Relaxed structures from a DFT study of the aqueous cleavage of the Si-C bond of Si(OH)3-C≡CH (a cluster model of a low-k film, as made or after a plasma) by HF; 3 further explicit waters

They can include metastable forms and fragments. Learned potentials proposed many of the starting structures.

The reactants' complex (2 C, 1 F, 11 H, 6 O and 1 Si atoms, singlet), relaxed in B3LYP-D4 in a continuum of water:
21
pbc="F F F"
C -2.172 1.99 -3.447
C -1.567 1.504 -2.507
Si -0.688 0.784 -1.084
O -0.56 -0.815 -1.326
O 0.731 1.569 -0.957
O -1.605 0.965 0.282
F 2.114 1.282 1.274
O 1.551 -2.256 -0.402
O 1.484 -0.888 1.957
O -1.14 -0.752 2.419
H -2.706 2.421 -4.28
H 0.218 -1.333 -1.001
H 1.268 1.492 -0.129
H -1.819 1.862 0.583
H 1.831 0.279 1.607
H 2.369 -2.141 -0.912
H 1.397 -3.214 -0.377
H 1.55 -1.456 1.148
H 0.509 -0.86 2.185
H -1.4 -0.116 1.714
H -1.367 -0.316 3.254

The products' complex (2 C, 1 F, 11 H, 6 O and 1 Si atoms, singlet), relaxed in B3LYP-D4 in a continuum of water:
21
pbc="F F F"
C -2.573 1.519 -1.23
C -2.027 0.547 -1.706
Si -0.968 -1.022 1.615
O -0.499 -1.956 0.384
O -2.533 -0.601 1.418
O 0.04 0.206 1.933
F -0.994 -1.865 2.988
O 0.616 1.835 -0.141
O 2.048 -2.174 -0.254
O 2.589 0.268 -1.317
H -3.063 2.385 -0.812
H 0.477 -2.051 0.17
H -2.767 -0.144 0.592
H 0.275 0.838 1.205
H 1.933 0.885 -0.919
H 2.609 -2.31 0.525
H -0.199 1.845 -0.675
H 2.311 -1.287 -0.615
H -1.542 -0.318 -2.131
H 3.455 0.634 -1.081
H 0.811 2.767 0.051

An intermediate (2 C, 1 F, 11 H, 6 O and 1 Si atoms, singlet), relaxed in B3LYP-D4 in a continuum of water:
21
pbc="F F F"
C 2.541 2.737 -1.747
C 1.732 1.859 -1.493
Si 0.497 0.536 -1.09
O 0.984 -1.056 -0.833
O -1.132 0.97 -0.987
O 0.701 0.807 0.661
F 0.306 0.204 -2.785
O -0.622 -0.551 2.251
O 0.281 -2.738 1.202
O -2.799 0.051 0.983
H 3.256 3.512 -1.971
H 1.003 -1.575 -1.65
H -1.584 0.955 -1.844
H 0.644 1.739 0.921
H -0.329 -1.487 1.984
H -0.022 0.071 1.605
H -1.556 -0.416 1.871
H 1.067 -3.108 1.634
H 0.622 -2.203 0.44
H -2.275 0.388 0.212
H -3.314 -0.696 0.639
